Relaxed point defects in BiNbO4 (Pnna)

Each is one defect in a periodic cell, named by the atoms that it adds and removes. Nearby atoms may have rearranged, and its site needn't be the most stable one. Unless it was free, the lattice is the bulk crystal's, which may come from another functional.

Pd in place of one Bi atom (Bi15Nb16O64Pd, charge -2, atomic moments summing to 1 μB), loosely relaxed in r2SCAN:
96
Lattice="11.4203 0 0 5.7101 0 -10.0313 0 11.728 0" pbc="T T T"
O 13.462 3.638 -10.008
O 7.755 3.667 -10.007
O 6.543 8.069 -9.974
O 12.247 8.112 -9.973
Pd 7.172 11.683 -9.962
O 9.032 1.176 -9.745
O 16.681 10.538 -9.734
O 14.657 1.192 -9.596
O 11.072 10.547 -9.576
Bi 12.864 0.008 -8.862
Nb 9.391 2.867 -8.825
Nb 15.15 2.957 -8.787
Nb 10.517 8.786 -8.81
Nb 16.299 8.848 -8.822
Bi 7.136 5.868 -8.675
Bi 12.836 5.885 -8.634
O 9.067 4.736 -8.023
O 5.206 6.99 -8.011
O 14.682 4.695 -7.901
O 11 7.053 -7.892
O 10.618 2.19 -7.558
O 13.46 2.261 -7.554
O 15.059 9.52 -7.559
O 4.87 2.302 -7.45
O 7.82 2.338 -7.495
O 6.432 9.385 -7.457
O 12.199 9.472 -7.517
O 9.388 9.401 -7.444
O 6.169 4.715 -7.117
O 11.861 4.702 -7.131
O 8.08 6.997 -7.087
O 13.815 7.026 -7.107
Bi 9.975 5.831 -6.437
Bi 4.29 5.889 -6.433
Nb 6.563 2.938 -6.286
Nb 12.257 2.927 -6.279
Nb 7.712 8.793 -6.274
Nb 13.425 8.813 -6.278
Bi 4.333 0.007 -6.16
Bi 9.958 11.719 -6.161
O 11.854 1.147 -5.451
O 6.157 1.173 -5.408
O 8.125 10.558 -5.404
O 13.852 10.583 -5.445
O 10.545 3.61 -5.121
O 3.733 8.115 -5.108
O 4.87 3.648 -5.013
O 13.419 3.599 -4.975
O 9.41 8.076 -4.997
O 7.695 3.667 -4.949
O 6.593 8.085 -4.904
O 12.288 8.142 -4.937
O 3.305 1.159 -4.635
O 8.994 1.168 -4.639
O 5.28 10.57 -4.615
O 10.967 10.581 -4.606
Bi 7.142 0.006 -3.895
Bi 12.853 0.004 -3.913
Nb 3.701 2.916 -3.751
Nb 9.379 2.958 -3.783
Nb 4.89 8.773 -3.778
Nb 10.579 8.813 -3.743
Bi 7.133 5.874 -3.648
Bi 12.838 5.871 -3.596
O 3.261 4.671 -2.904
O 9.037 4.746 -2.944
O 5.237 6.999 -2.914
O 11.008 7.068 -2.864
O 1.999 2.209 -2.517
O 4.9 2.196 -2.492
O 7.759 2.232 -2.533
O 10.605 2.3 -2.544
O 3.664 9.436 -2.53
O 6.503 9.519 -2.492
O 9.372 9.516 -2.478
O 12.28 9.532 -2.48
O 6.18 4.679 -2.125
O 11.844 4.732 -2.077
O 2.414 6.991 -2.067
O 8.079 7.04 -2.101
Bi 4.271 5.825 -1.367
Bi 9.986 5.885 -1.363
Nb 0.82 2.937 -1.225
Nb 6.555 2.935 -1.239
Nb 2.05 8.788 -1.21
Nb 7.72 8.801 -1.232
Bi 9.944 0.058 -1.101
Bi 4.361 11.653 -1.098
O 6.19 1.132 -0.403
O 8.123 10.585 -0.38
O 11.532 1.447 -0.233
O 4.912 3.599 -0.059
O 9.373 8.101 -0.053
O 2.842 10.198 -0.14
O 10.558 3.821 -0.005
O 3.738 7.834 -0.013

Pd in place of one Bi atom (Bi15Nb16O64Pd, atomic moments summing to 0.9 μB), loosely relaxed in r2SCAN:
96
Lattice="11.4203 0 0 5.7101 0 -10.0313 0 11.728 0" pbc="T T T"
O 13.423 3.629 -9.98
O 7.718 3.681 -10.014
O 6.574 8.058 -9.987
O 12.287 8.107 -9.951
O 8.852 1.108 -9.743
O 16.848 10.615 -9.722
Pd 7.143 11.723 -9.692
O 14.677 1.178 -9.592
O 11.023 10.549 -9.576
Bi 12.854 0.007 -8.851
Nb 9.352 2.881 -8.804
Nb 15.132 2.951 -8.767
Nb 10.563 8.773 -8.768
Nb 16.34 8.836 -8.803
Bi 7.137 5.869 -8.655
Bi 12.845 5.873 -8.627
O 9.057 4.697 -8.003
O 5.22 7.027 -7.992
O 14.706 4.709 -7.909
O 10.986 7.018 -7.897
O 10.598 2.189 -7.592
O 13.455 2.247 -7.554
O 15.085 9.516 -7.586
O 7.781 2.307 -7.515
O 6.476 9.416 -7.481
O 12.221 9.481 -7.519
O 4.864 2.296 -7.442
O 9.397 9.409 -7.443
O 6.163 4.723 -7.108
O 11.858 4.689 -7.122
O 8.092 6.986 -7.079
O 13.822 7.027 -7.097
Bi 9.972 5.82 -6.417
Bi 4.296 5.888 -6.418
Nb 6.563 2.937 -6.273
Nb 12.26 2.924 -6.274
Nb 7.716 8.791 -6.265
Nb 13.437 8.809 -6.269
Bi 4.351 0.016 -6.156
Bi 9.937 11.712 -6.159
O 11.844 1.136 -5.481
O 13.865 10.589 -5.468
O 6.163 1.179 -5.395
O 8.124 10.548 -5.389
O 10.564 3.589 -5.088
O 3.719 8.13 -5.077
O 13.422 3.598 -4.966
O 4.888 3.663 -5.008
O 9.399 8.053 -5
O 7.721 3.649 -4.95
O 6.575 8.099 -4.907
O 12.292 8.145 -4.93
O 3.298 1.178 -4.656
O 9.003 1.16 -4.61
O 5.272 10.578 -4.588
O 10.975 10.561 -4.635
Bi 12.851 0.005 -3.96
Bi 7.143 0.004 -3.879
Nb 3.719 2.914 -3.763
Nb 9.392 2.941 -3.76
Nb 4.886 8.789 -3.759
Nb 10.561 8.815 -3.762
Bi 12.845 5.871 -3.658
Bi 7.135 5.87 -3.637
O 3.261 4.67 -2.904
O 9.035 4.735 -2.931
O 5.246 7.007 -2.905
O 11.019 7.07 -2.878
O 2.01 2.186 -2.484
O 4.906 2.174 -2.507
O 7.757 2.229 -2.51
O 10.602 2.252 -2.489
O 3.67 9.467 -2.477
O 6.506 9.523 -2.469
O 9.368 9.537 -2.495
O 12.261 9.561 -2.456
O 6.16 4.683 -2.106
O 11.85 4.73 -2.128
O 2.415 6.992 -2.115
O 8.104 7.039 -2.092
Bi 4.285 5.813 -1.382
Bi 9.981 5.911 -1.382
Nb 0.831 3.001 -1.279
Nb 2.027 8.732 -1.275
Nb 6.548 2.929 -1.235
Nb 7.727 8.803 -1.23
Bi 9.92 0.034 -1.105
Bi 4.373 11.678 -1.108
O 6.151 1.134 -0.379
O 8.153 10.578 -0.354
O 0.227 1.371 -0.2
O 2.647 10.342 -0.176
O 4.825 3.543 -0.105
O 9.457 8.155 -0.098
O 10.56 3.708 -0.035
O 3.727 7.998 -0.035

Na in place of one Bi atom (Bi15NaNb16O64, charge -2), loosely relaxed in r2SCAN:
96
Lattice="11.4203 0 0 5.7101 0 -10.0313 0 11.728 0" pbc="T T T"
O 7.775 3.649 -10
O 13.488 3.633 -10.021
O 6.509 8.088 -9.983
O 12.217 8.103 -10.006
O 9.077 1.195 -9.646
O 14.733 1.161 -9.619
O 16.613 10.538 -9.631
O 10.963 10.57 -9.605
Na 7.144 0.009 -8.897
Bi 12.851 0 -8.93
Nb 9.415 2.887 -8.808
Nb 15.141 2.934 -8.777
Nb 10.556 8.792 -8.779
Nb 16.283 8.837 -8.811
Bi 7.137 5.869 -8.664
Bi 12.848 5.867 -8.657
O 9.018 4.716 -7.954
O 14.716 4.707 -7.942
O 5.262 7.01 -7.944
O 10.982 7.024 -7.929
O 13.458 2.243 -7.566
O 12.234 9.49 -7.552
O 4.882 2.25 -7.47
O 7.783 2.228 -7.514
O 10.611 2.227 -7.487
O 6.487 9.499 -7.497
O 9.392 9.463 -7.466
O 15.085 9.484 -7.48
O 6.161 4.688 -7.137
O 11.875 4.703 -7.136
O 8.108 7.029 -7.122
O 13.814 7.015 -7.121
Bi 9.979 5.845 -6.425
Bi 4.293 5.876 -6.425
Nb 6.577 2.922 -6.289
Nb 12.267 2.933 -6.282
Nb 7.701 8.807 -6.285
Nb 13.432 8.797 -6.282
Bi 9.979 0.008 -6.151
Bi 4.303 11.718 -6.151
O 6.156 1.158 -5.409
O 11.868 1.154 -5.432
O 8.128 10.564 -5.401
O 13.836 10.569 -5.422
O 10.586 3.635 -5.087
O 3.693 8.078 -5.08
O 4.888 3.634 -5.041
O 13.451 3.615 -4.992
O 7.732 3.661 -4.988
O 6.551 8.073 -4.972
O 9.392 8.082 -5.036
O 12.253 8.122 -4.976
O 3.312 1.151 -4.625
O 9 1.168 -4.63
O 5.272 10.562 -4.617
O 10.96 10.582 -4.613
Bi 7.14 0.001 -3.889
Bi 12.849 0.002 -3.899
Nb 3.711 2.925 -3.762
Nb 9.409 2.948 -3.782
Nb 4.866 8.777 -3.782
Nb 10.567 8.801 -3.764
Bi 7.137 5.866 -3.625
Bi 12.848 5.867 -3.582
O 3.302 4.694 -2.906
O 9.027 4.722 -2.932
O 5.252 7.01 -2.915
O 10.979 7.039 -2.893
O 2.057 2.217 -2.551
O 7.751 2.255 -2.557
O 4.908 2.242 -2.488
O 10.616 2.285 -2.536
O 3.654 9.428 -2.531
O 6.519 9.479 -2.543
O 9.367 9.471 -2.484
O 12.213 9.521 -2.533
O 6.164 4.704 -2.099
O 11.86 4.699 -2.083
O 2.407 7.016 -2.066
O 8.105 7.014 -2.086
Bi 10.012 5.847 -1.383
Bi 4.255 5.878 -1.378
Nb 6.565 2.934 -1.252
Nb 7.713 8.797 -1.251
Nb 0.871 2.865 -1.219
Nb 1.989 8.867 -1.218
Bi 10.068 0.026 -1.097
Bi 4.219 11.702 -1.094
O 0.403 1.205 -0.461
O 6.19 1.153 -0.429
O 2.468 10.514 -0.445
O 8.095 10.569 -0.421
O 4.935 3.632 -0.012
O 10.616 3.647 -0.015
O 3.666 8.065 -0.012
O 9.347 8.084 -0.009

Na in place of one Bi atom (Bi15NaNb16O64), loosely relaxed in r2SCAN:
96
Lattice="11.4203 0 0 5.7101 0 -10.0313 0 11.728 0" pbc="T T T"
O 7.816 3.667 -10.027
O 16.385 3.699 -9.984
O 12.197 8.12 -10.006
O 17.037 10.36 -9.893
O 9.089 1.18 -9.634
O 14.804 1.162 -9.619
O 10.992 10.646 -9.58
Bi 12.927 11.666 -8.894
Nb 9.438 2.92 -8.79
Nb 15.189 2.944 -8.754
Nb 16.315 8.691 -8.777
Nb 10.571 8.876 -8.77
Na 7.178 0.285 -8.679
Bi 7.136 5.784 -8.64
Bi 12.841 5.891 -8.645
O 9.034 4.719 -7.954
O 10.936 7.045 -7.991
O 14.719 4.7 -7.908
O 5.227 6.989 -7.898
O 15.124 9.607 -7.653
O 13.482 2.253 -7.572
O 12.273 9.524 -7.6
O 7.793 2.261 -7.526
O 10.632 2.291 -7.473
O 6.487 9.425 -7.533
O 4.914 2.246 -7.445
O 9.428 9.494 -7.425
O 13.873 7.063 -7.172
O 6.142 4.7 -7.053
O 11.911 4.746 -7.08
O 8.089 7.024 -7.132
Bi 4.261 5.826 -6.367
Bi 9.973 5.921 -6.426
Nb 12.298 2.938 -6.291
Nb 7.695 8.798 -6.267
Nb 13.435 8.796 -6.286
Bi 9.988 0.01 -6.151
Nb 6.605 2.916 -6.248
Bi 4.336 11.707 -6.136
O 13.847 10.584 -5.483
O 6.199 1.16 -5.389
O 11.898 1.159 -5.444
O 8.116 10.586 -5.437
O 9.378 8.047 -5.079
O 12.211 8.083 -5.102
O 3.695 8.175 -5.09
O 4.927 3.607 -4.976
O 10.675 3.644 -4.985
O 13.502 3.606 -4.977
O 7.795 3.65 -4.987
O 6.541 8.138 -4.924
O 3.328 1.134 -4.614
O 9.039 1.175 -4.602
O 10.964 10.561 -4.639
O 5.254 10.592 -4.545
Bi 7.188 0.002 -3.876
Bi 12.858 11.697 -3.93
Nb 3.709 2.887 -3.76
Nb 9.431 2.972 -3.769
Nb 10.546 8.784 -3.784
Nb 4.813 8.832 -3.705
Bi 12.811 5.756 -3.634
Bi 7.131 5.925 -3.638
O 10.946 6.979 -2.985
O 3.294 4.648 -2.88
O 8.98 4.709 -2.901
O 5.202 7.021 -2.927
O 7.727 2.237 -2.574
O 12.235 9.387 -2.646
O 9.323 9.451 -2.551
O 2.042 2.178 -2.54
O 3.544 9.494 -2.471
O 6.462 9.507 -2.475
O 4.88 2.17 -2.417
O 10.545 2.208 -2.429
O 11.819 4.635 -2.135
O 6.131 4.704 -2.131
O 2.346 6.92 -2.072
O 8.08 7.023 -2.073
Bi 4.286 5.796 -1.394
Bi 10.007 5.874 -1.393
Nb 6.62 2.978 -1.258
Nb 1.911 8.666 -1.274
Bi 10.129 0.169 -1.172
Nb 0.885 2.876 -1.211
Nb 7.707 8.815 -1.235
Bi 4.427 0.206 -1.122
O 0.408 1.238 -0.376
O 6.248 1.16 -0.427
O 8.207 10.552 -0.394
O 1.347 10.366 -0.161
O 0.698 7.816 -0.073
O 4.953 3.639 -0.025
O 7.835 3.641 -0.012
O 9.355 8.071 -0.028
O 3.544 8.401 -0.028

Na in place of one Bi atom (Bi15NaNb16O64, charge +2), loosely relaxed in r2SCAN:
96
Lattice="11.4203 0 0 5.7101 0 -10.0313 0 11.728 0" pbc="T T T"
O 15.045 8.038 -10.016
O 9.183 8.517 -10.001
O 6.509 8.065 -9.947
O 12.187 8.129 -9.931
O 14.788 1.103 -9.672
O 16.648 10.511 -9.509
O 10.96 10.637 -9.502
Bi 12.942 0.056 -8.849
Nb 9.351 2.929 -8.8
Nb 15.184 2.853 -8.816
Nb 16.244 8.771 -8.753
Nb 10.539 8.845 -8.702
Bi 7.082 5.938 -8.627
Bi 12.86 5.879 -8.64
Na 6.488 0.34 -8.323
O 9.059 4.663 -7.997
O 14.743 4.654 -7.997
O 10.87 6.987 -8.02
O 5.229 6.957 -7.918
O 10.588 2.135 -7.664
O 7.763 2.185 -7.699
O 13.444 2.202 -7.678
O 4.937 2.13 -7.557
O 6.413 9.411 -7.371
O 15.025 9.388 -7.432
O 12.159 9.451 -7.435
O 9.386 9.4 -7.334
O 6.14 4.628 -7.193
O 11.828 4.649 -7.213
O 13.731 6.934 -6.983
O 8.044 6.964 -6.996
Bi 4.272 5.723 -6.417
Bi 9.983 5.816 -6.439
Nb 6.627 2.905 -6.321
Nb 12.308 2.918 -6.326
Nb 7.683 8.8 -6.198
Nb 13.41 8.77 -6.22
Bi 10.013 11.692 -6.158
Bi 4.281 11.598 -6.092
O 6.237 1.092 -5.535
O 11.905 1.137 -5.509
O 13.829 10.535 -5.368
O 8.154 10.553 -5.369
O 13.556 3.655 -5.162
O 4.972 3.553 -5.116
O 7.855 3.623 -5.126
O 10.679 3.591 -5.09
O 9.375 8.022 -4.917
O 3.657 8.071 -4.939
O 12.273 8.139 -4.817
O 6.576 8.176 -4.755
O 3.31 1.158 -4.684
O 9.06 1.183 -4.651
O 10.973 10.576 -4.551
O 5.234 10.584 -4.471
Bi 12.838 0.04 -3.883
Bi 7.206 0.085 -3.925
Nb 3.772 2.869 -3.817
Nb 9.478 2.943 -3.773
Bi 7.127 5.947 -3.653
Bi 12.831 5.854 -3.738
Nb 4.821 8.777 -3.687
Nb 10.552 8.807 -3.735
O 3.36 4.721 -3.05
O 9.054 4.764 -3.017
O 5.282 7.064 -2.781
O 11.051 7.113 -2.783
O 2.054 2.338 -2.703
O 4.968 2.096 -2.591
O 7.763 2.308 -2.644
O 10.66 2.2 -2.507
O 3.557 9.518 -2.402
O 9.343 9.507 -2.421
O 6.354 9.688 -2.271
O 12.198 9.722 -2.269
O 6.145 4.682 -2.151
O 11.867 4.725 -2.192
O 2.344 6.953 -2.127
O 8.096 7.05 -2.09
Nb 0.888 3.015 -1.375
Bi 4.319 5.661 -1.403
Bi 9.95 5.901 -1.402
Nb 6.612 2.931 -1.283
Nb 1.956 8.608 -1.321
Bi 4.711 11.554 -1.338
Nb 7.648 8.8 -1.196
Bi 10.04 11.46 -1.118
O 0.868 1.022 -0.572
O 6.299 1.093 -0.48
O 8.168 10.509 -0.327
O 4.854 3.501 -0.172
O 2.049 0.271 -0.146
O 3.264 1.104 -0.066
O 10.703 3.459 -0.084
O 7.811 3.626 -0.06
O 2.098 3.662 -0.103

Na in place of one Bi atom (Bi15NaNb16O64, charge +4), loosely relaxed in r2SCAN:
96
Lattice="11.4203 0 0 5.7101 0 -10.0313 0 11.728 0" pbc="T T T"
O 6.491 8.034 -9.977
O 15.025 8.031 -10.01
O 9.176 8.508 -9.972
O 12.163 8.085 -9.937
O 14.756 1.062 -9.611
O 16.647 10.502 -9.557
O 10.96 10.599 -9.54
Bi 12.886 0.072 -8.819
Nb 15.191 2.815 -8.79
Nb 9.383 3.01 -8.747
Nb 10.539 8.811 -8.69
Nb 16.249 8.8 -8.74
Bi 12.876 5.853 -8.613
Bi 7.075 5.997 -8.61
Na 6.521 0.259 -8.241
O 14.766 4.646 -8.02
O 9.106 4.69 -7.957
O 10.887 6.992 -7.986
O 5.25 6.974 -7.92
O 10.616 2.035 -7.733
O 7.836 2.148 -7.628
O 13.473 2.203 -7.632
O 4.967 2.112 -7.547
O 12.175 9.489 -7.479
O 6.46 9.441 -7.446
O 15.052 9.379 -7.411
O 9.405 9.408 -7.311
O 6.14 4.619 -7.216
O 11.81 4.632 -7.221
O 13.747 6.945 -6.982
O 8.037 6.977 -6.969
Bi 4.283 5.688 -6.419
Bi 10.009 5.86 -6.379
Nb 6.649 2.919 -6.321
Nb 12.329 2.937 -6.303
Bi 10.027 0.015 -6.188
Nb 13.383 8.783 -6.235
Nb 7.719 8.863 -6.233
Bi 4.282 11.632 -6.036
O 6.235 1.137 -5.498
O 11.87 1.169 -5.496
O 13.807 10.547 -5.392
O 8.115 10.606 -5.411
O 13.567 3.716 -5.165
O 4.966 3.57 -5.113
O 10.667 3.629 -5.102
O 7.832 3.712 -5.099
O 3.6 8.112 -4.854
O 9.316 8.051 -4.891
O 12.211 8.135 -4.873
O 6.499 8.306 -4.786
O 3.254 1.211 -4.724
O 9.049 1.24 -4.692
O 10.935 10.596 -4.545
O 5.162 10.695 -4.317
Bi 12.814 0.047 -3.891
Bi 7.242 0.157 -3.914
Nb 3.772 2.876 -3.809
Nb 9.48 2.965 -3.783
Bi 12.857 5.898 -3.721
Nb 4.888 8.764 -3.729
Nb 10.529 8.833 -3.736
Bi 7.199 5.862 -3.65
O 3.375 4.74 -3.037
O 9.078 4.795 -3.006
O 2.017 2.381 -2.759
O 11.048 7.129 -2.79
O 7.76 2.343 -2.668
O 5.312 7.143 -2.726
O 4.958 1.991 -2.626
O 10.684 2.222 -2.533
O 9.307 9.51 -2.402
O 3.567 9.726 -2.303
O 12.185 9.71 -2.309
O 6.14 4.667 -2.174
O 2.413 7.07 -2.187
O 6.319 9.779 -2.175
O 11.982 4.801 -2.063
O 8.099 7.039 -2.06
Nb 0.861 3.033 -1.404
Bi 4.347 5.695 -1.421
Bi 9.963 5.973 -1.373
Bi 4.844 11.322 -1.448
Nb 6.579 2.897 -1.285
Nb 1.944 8.657 -1.307
Nb 7.672 8.76 -1.137
Bi 9.945 11.44 -1.115
O 0.9 0.838 -0.796
O 6.312 1.013 -0.559
O 3.172 0.775 -0.335
O 1.966 0.124 -0.238
O 4.849 3.493 -0.186
O 8.152 10.464 -0.245
O 10.704 3.363 -0.101
O 2.115 3.342 -0.034
O 7.776 3.544 -0.045

Na in place of one Bi atom (Bi15NaNb16O64, charge +1, atomic moments summing to 0.8 μB), loosely relaxed in r2SCAN:
96
Lattice="11.4203 0 0 5.7101 0 -10.0313 0 11.728 0" pbc="T T T"
O 15.062 8.072 -10.008
O 9.347 8.173 -10.023
O 6.573 8.148 -9.906
O 12.246 8.08 -9.911
O 14.739 1.175 -9.638
O 11.003 10.548 -9.625
O 16.535 10.567 -9.585
Bi 12.892 0.095 -8.858
Nb 15.185 2.924 -8.79
Nb 10.574 8.811 -8.756
Nb 16.252 8.878 -8.771
Nb 9.43 3.12 -8.697
Na 6.731 0.317 -8.621
Bi 12.863 5.894 -8.638
Bi 7.049 6.034 -8.632
O 14.734 4.689 -7.941
O 9.077 4.778 -7.905
O 5.256 7.013 -7.922
O 10.972 7.038 -7.909
O 10.594 2.042 -7.683
O 7.833 2.206 -7.585
O 13.448 2.255 -7.64
O 4.94 2.171 -7.531
O 12.169 9.531 -7.459
O 9.359 9.429 -7.439
O 15.053 9.437 -7.423
O 6.43 9.52 -7.424
O 6.14 4.675 -7.189
O 11.805 4.665 -7.212
O 8.048 7.019 -7.021
O 13.785 6.996 -7.036
Bi 4.285 5.786 -6.398
Nb 6.597 2.935 -6.336
Nb 12.293 2.955 -6.31
Bi 10.023 5.95 -6.341
Nb 7.707 8.872 -6.266
Nb 13.38 8.803 -6.239
Bi 10.054 11.718 -6.191
Bi 4.306 11.664 -6.083
O 6.202 1.158 -5.457
O 11.884 1.172 -5.476
O 8.152 10.595 -5.422
O 13.831 10.559 -5.385
O 10.588 3.635 -5.179
O 4.895 3.605 -5.116
O 7.743 3.702 -5.062
O 13.497 3.686 -5.113
O 9.365 8.083 -4.98
O 3.624 8.112 -4.931
O 12.217 8.115 -4.914
O 6.537 8.226 -4.836
O 3.308 1.171 -4.652
O 9.033 1.213 -4.712
O 5.224 10.615 -4.457
O 10.956 10.597 -4.546
Bi 7.256 0.124 -3.935
Bi 12.852 0.056 -3.893
Nb 3.739 2.914 -3.782
Nb 9.407 2.995 -3.841
Nb 4.885 8.762 -3.771
Nb 10.548 8.818 -3.731
Bi 12.805 5.818 -3.599
Bi 7.154 5.927 -3.63
O 3.328 4.726 -2.965
O 9.053 4.797 -3.024
O 5.263 7.067 -2.842
O 10.992 7.074 -2.828
O 1.983 2.308 -2.724
O 7.746 2.297 -2.633
O 10.606 2.365 -2.584
O 4.927 2.241 -2.524
O 9.33 9.478 -2.446
O 12.226 9.576 -2.41
O 3.654 9.58 -2.33
O 6.382 9.621 -2.282
O 6.162 4.726 -2.122
O 2.382 7.038 -2.115
O 8.078 7.052 -2.067
O 11.915 4.745 -1.989
Bi 4.881 11.324 -1.546
Bi 4.331 5.768 -1.395
Bi 9.991 5.836 -1.381
Nb 0.857 2.813 -1.281
Nb 6.603 2.944 -1.253
Nb 2.014 8.719 -1.285
Nb 7.728 8.799 -1.16
Bi 9.997 11.697 -1.133
O 0.393 1.125 -0.617
O 6.255 1.18 -0.416
O 8.101 10.56 -0.333
O 2.947 11.712 -0.236
O 7.86 3.672 -0.08
O 2.253 3.238 -0.021
O 4.957 3.647 -0.034
O 10.707 3.609 -0.001
O 2.184 10.639 -0.039

Na in place of one Bi atom (Bi15NaNb16O64, charge +3, atomic moments summing to 0.9 μB), loosely relaxed in r2SCAN:
96
Lattice="11.4203 0 0 5.7101 0 -10.0313 0 11.728 0" pbc="T T T"
O 6.459 8.026 -9.98
O 15.005 8.038 -10
O 12.153 8.101 -9.964
O 9.129 8.507 -9.97
O 14.751 1.085 -9.637
O 16.665 10.501 -9.526
O 10.936 10.597 -9.537
Bi 12.89 0.092 -8.838
Nb 15.178 2.837 -8.818
Nb 9.353 2.982 -8.775
Nb 16.242 8.773 -8.752
Nb 10.516 8.822 -8.696
Bi 12.879 5.853 -8.643
Bi 7.102 5.97 -8.616
Na 6.627 0.061 -8.082
O 14.762 4.66 -8.024
O 10.867 6.982 -8.026
O 9.082 4.67 -7.94
O 5.251 6.978 -7.906
O 10.598 2.116 -7.7
O 7.776 2.152 -7.725
O 13.454 2.224 -7.657
O 4.93 2.138 -7.564
O 12.161 9.455 -7.473
O 6.45 9.439 -7.409
O 15.046 9.382 -7.408
O 9.4 9.401 -7.308
O 6.141 4.627 -7.221
O 11.836 4.655 -7.212
O 13.738 6.937 -6.997
O 8.052 6.967 -6.963
Nb 6.623 2.902 -6.355
Bi 4.285 5.699 -6.427
Bi 10.023 5.834 -6.398
Nb 12.303 2.926 -6.312
Nb 7.688 8.805 -6.197
Nb 13.392 8.769 -6.25
Bi 10.027 11.704 -6.171
Bi 4.245 11.607 -6.077
O 6.243 1.08 -5.576
O 11.892 1.142 -5.511
O 13.811 10.523 -5.369
O 8.142 10.571 -5.394
O 4.951 3.538 -5.151
O 7.824 3.617 -5.13
O 10.638 3.601 -5.139
O 13.524 3.665 -5.127
O 3.61 8.03 -4.91
O 9.343 8.043 -4.885
O 12.238 8.14 -4.853
O 6.541 8.211 -4.769
O 3.276 1.166 -4.677
O 9.062 1.189 -4.661
O 10.959 10.583 -4.554
O 5.194 10.587 -4.451
Bi 7.216 0.124 -3.95
Bi 12.825 0.048 -3.885
Nb 3.776 2.875 -3.815
Nb 9.484 2.945 -3.774
Bi 12.878 5.912 -3.784
Bi 7.145 5.907 -3.658
Nb 4.815 8.747 -3.723
Nb 10.54 8.827 -3.732
O 3.369 4.727 -3.053
O 9.076 4.788 -3.042
O 5.308 7.082 -2.776
O 11.073 7.153 -2.779
O 5.001 2.134 -2.634
O 2.061 2.308 -2.631
O 7.792 2.329 -2.645
O 10.711 2.224 -2.547
O 3.581 9.515 -2.365
O 9.332 9.531 -2.398
O 12.213 9.738 -2.272
O 11.896 4.789 -2.215
O 2.373 6.971 -2.154
O 6.344 9.758 -2.222
O 6.166 4.692 -2.136
O 8.105 7.061 -2.104
Bi 4.837 11.347 -1.459
Nb 0.889 3.128 -1.394
Bi 4.34 5.66 -1.413
Bi 9.951 5.946 -1.425
Nb 6.598 2.898 -1.284
Nb 1.936 8.598 -1.321
Nb 7.648 8.775 -1.173
Bi 9.964 11.429 -1.09
O 6.324 1.058 -0.528
O 0.909 1.055 -0.439
O 8.157 10.485 -0.275
O 4.838 3.49 -0.185
O 2.041 0.349 -0.109
O 3.206 1.082 -0.113
O 10.698 3.411 -0.125
O 2.092 3.704 -0.078
O 7.784 3.605 -0.047

Hf in place of one Nb atom (Bi16HfNb15O64, charge +1), loosely relaxed in r2SCAN:
96
Lattice="11.4203 0 0 5.7101 0 -10.0313 0 11.728 0" pbc="T T T"
O 15.072 8.043 -9.997
O 12.224 8.033 -9.941
O 6.522 8.146 -9.933
O 9.325 8.105 -9.923
O 11.034 10.474 -9.655
O 14.742 1.145 -9.585
O 16.658 10.574 -9.585
O 9.364 0.999 -9.359
Bi 12.804 0.067 -8.889
Hf 9.309 3.109 -8.885
Bi 7.038 11.654 -8.872
Nb 15.147 2.917 -8.783
Nb 10.573 8.764 -8.718
Nb 16.234 8.773 -8.737
Bi 12.832 5.851 -8.617
Bi 7.11 5.981 -8.628
O 10.41 1.38 -8.349
O 9.019 4.85 -7.993
O 14.717 4.694 -7.923
O 11.003 7.022 -7.827
O 5.272 7.065 -7.845
O 13.379 2.273 -7.615
O 4.914 2.227 -7.492
O 7.843 2.307 -7.534
O 12.212 9.526 -7.485
O 6.531 9.581 -7.542
O 15.076 9.449 -7.429
O 9.393 9.51 -7.416
O 11.704 4.51 -7.28
O 6.135 4.71 -7.163
O 8.077 7.05 -7.036
O 13.768 6.979 -7.028
Bi 4.268 5.8 -6.364
Bi 9.947 5.848 -6.376
Nb 6.586 2.962 -6.301
Nb 12.375 2.997 -6.179
Nb 7.69 8.848 -6.236
Nb 13.394 8.796 -6.233
Bi 4.286 0.01 -6.11
Bi 9.921 11.638 -6.128
O 11.853 1.178 -5.563
O 6.167 1.199 -5.424
O 13.827 10.583 -5.398
O 8.065 10.58 -5.348
O 10.565 3.482 -5.228
O 4.919 3.678 -5.064
O 13.554 3.853 -5.071
O 7.772 3.725 -5.049
O 9.331 8.115 -4.962
O 6.466 8.217 -4.96
O 3.607 8.125 -4.934
O 12.208 8.144 -4.917
O 3.225 1.283 -4.737
O 8.981 1.172 -4.624
O 10.941 10.593 -4.552
O 5.191 10.656 -4.477
Bi 12.807 0.055 -3.951
Bi 7.116 0.112 -3.839
Nb 9.367 2.938 -3.806
Nb 3.76 2.96 -3.759
Bi 7.181 5.919 -3.665
Nb 4.848 8.815 -3.734
Nb 10.543 8.81 -3.71
Bi 12.872 5.959 -3.551
O 9.103 4.78 -3.036
O 3.341 4.724 -2.896
O 5.3 7.058 -2.918
O 10.993 7.081 -2.821
O 2.002 2.31 -2.674
O 7.74 2.333 -2.652
O 4.935 2.183 -2.566
O 10.611 2.278 -2.544
O 12.24 9.545 -2.473
O 9.383 9.508 -2.392
O 6.488 9.556 -2.421
O 3.716 9.503 -2.334
O 6.212 4.717 -2.188
O 11.885 4.734 -2.069
O 8.118 7.049 -2.079
O 2.433 7.064 -2.019
Bi 4.389 5.832 -1.387
Bi 9.971 5.848 -1.383
Nb 0.804 2.893 -1.345
Nb 6.559 2.949 -1.237
Nb 1.995 8.823 -1.213
Nb 7.681 8.799 -1.194
Bi 4.376 11.533 -1.178
Bi 9.944 11.668 -1.103
O 6.297 1.076 -0.585
O 0.519 1.118 -0.482
O 8.158 10.518 -0.302
O 2.431 10.627 -0.35
O 4.978 3.669 -0.159
O 2.109 3.511 -0.081
O 7.824 3.625 -0.042
O 10.638 3.579 -0.029
